Relaxed point defects in Ti3N4W3C2 (P63/mmc)

Each is one defect in a periodic cell, named by the atoms that it adds and removes. Nearby atoms may have rearranged, and its site needn't be the most stable one. Unless it was free, the lattice is the bulk crystal's, which may come from another functional.

One interstitial H atom (C16HN32Ti24W24), relaxed in r2SCAN with the lattice free:
97
Lattice="2.9402 5.0925 0 2.9401 -5.0925 0 0 0 -31.7399" pbc="T T T"
N 2.942 -3.394 -30.492
N 1.472 -0.848 -30.492
N 4.412 -0.848 -30.491
N 2.942 1.698 -30.492
Ti 2.942 -1.697 -29.318
Ti 1.472 0.85 -29.318
Ti 4.412 0.85 -29.318
Ti 2.942 3.396 -29.318
N 1.472 -2.545 -27.932
N 0.004 0.002 -27.935
N 2.939 0.002 -27.935
N 1.472 2.544 -27.935
W 2.943 -3.395 -26.61
W 1.472 -0.846 -26.61
W 4.412 -0.848 -26.616
W 2.941 1.697 -26.61
C 1.472 -2.545 -25.221
C 4.412 -2.523 -25.227
C 2.961 -0.01 -25.227
C 5.863 -0.01 -25.227
W 2.899 -3.37 -23.801
W 1.472 -0.897 -23.801
W 4.412 -0.848 -23.801
H 1.472 0.85 -23.801
W 2.985 1.723 -23.801
C 1.472 -2.545 -22.38
C 4.412 -2.523 -22.374
C 2.961 -0.01 -22.374
C 5.863 -0.01 -22.374
W 2.943 -3.395 -20.991
W 1.472 -0.846 -20.991
W 4.412 -0.848 -20.985
W 2.941 1.697 -20.991
N 1.472 -2.545 -19.67
N 0.004 0.002 -19.666
N 2.939 0.002 -19.666
N 1.472 2.544 -19.666
Ti 2.942 -1.697 -18.283
Ti 1.472 0.85 -18.283
Ti 4.412 0.85 -18.283
Ti 2.942 3.396 -18.283
N 2.942 -3.394 -17.109
N 1.472 -0.848 -17.109
N 4.412 -0.848 -17.11
N 2.942 1.698 -17.109
Ti 1.472 -2.545 -15.86
Ti 0.002 0.001 -15.86
Ti 2.942 0.001 -15.86
Ti 1.472 2.547 -15.86
N 2.942 -1.697 -14.609
N 1.472 0.85 -14.609
N 4.412 0.849 -14.609
N 2.942 3.396 -14.609
Ti 2.942 -3.394 -13.435
Ti 1.472 -0.848 -13.435
Ti 4.412 -0.848 -13.435
Ti 2.942 1.698 -13.435
N 1.472 -2.545 -12.06
N 0.002 0.001 -12.06
N 2.942 0.001 -12.06
N 1.472 2.547 -12.06
W 2.942 -1.697 -10.734
W 1.472 0.85 -10.734
W 4.412 0.85 -10.734
W 2.942 3.396 -10.734
C 1.472 -2.545 -9.344
C 0.002 0.001 -9.344
C 2.942 0.001 -9.344
C 1.472 2.547 -9.344
W 2.942 -1.697 -7.931
W 1.472 0.85 -7.931
W 4.412 0.85 -7.931
W 2.942 3.396 -7.931
C 1.472 -2.545 -6.517
C 0.002 0.001 -6.517
C 2.942 0.001 -6.517
C 1.472 2.547 -6.517
W 2.942 -1.697 -5.127
W 1.472 0.85 -5.127
W 4.412 0.85 -5.127
W 2.942 3.396 -5.127
N 1.472 -2.545 -3.801
N 0.002 0.001 -3.802
N 2.942 0.001 -3.802
N 1.472 2.547 -3.802
Ti 2.942 -3.394 -2.426
Ti 1.472 -0.848 -2.426
Ti 4.412 -0.848 -2.426
Ti 2.942 1.698 -2.426
N 2.942 -1.697 -1.252
N 1.472 0.85 -1.252
N 4.412 0.849 -1.252
N 2.942 3.396 -1.252
Ti 1.472 -2.545 -0.002
Ti 0.002 0.001 -0.001
Ti 2.942 0.001 -0.001
Ti 1.472 2.547 -0.001
